Relaxed crystal structures

Y4Zr3O12 (P-1), relaxed in r2SCAN:
{"group": "P-1", "cell": {"a": 6.443, "b": 6.362, "c": 12.768, "alpha": 99.25, "beta": 99.29, "gamma": 99.33}, "sites": [["Y", "2i", 0.1102, 0.3086, 0.3181], ["Y", "2i", 0.1104, 0.2966, 0.8187], ["Y", "2i", 0.1948, 0.8584, 0.9479], ["Y", "2i", 0.366, 0.3871, 0.5985], ["Zr", "2i", 0.1733, 0.8528, 0.4471], ["Zr", "2i", 0.3565, 0.3921, 0.0944], ["Zr", "2i", 0.4933, 0.9913, 0.7469], ["O", "2i", 0.077, 0.1726, 0.4665], ["O", "2i", 0.0854, 0.4283, 0.1577], ["O", "2i", 0.0667, 0.4069, 0.6577], ["O", "2i", 0.0953, 0.1856, 0.971], ["O", "2i", 0.1834, 0.9278, 0.7787], ["O", "2i", 0.1966, 0.926, 0.2934], ["O", "2i", 0.3187, 0.5899, 0.4614], ["O", "2i", 0.3321, 0.5648, 0.962], ["O", "2i", 0.4242, 0.0776, 0.0944], ["O", "2i", 0.3888, 0.0282, 0.5893], ["O", "2i", 0.4438, 0.3196, 0.2842], ["O", "2i", 0.4647, 0.3161, 0.7952]]}
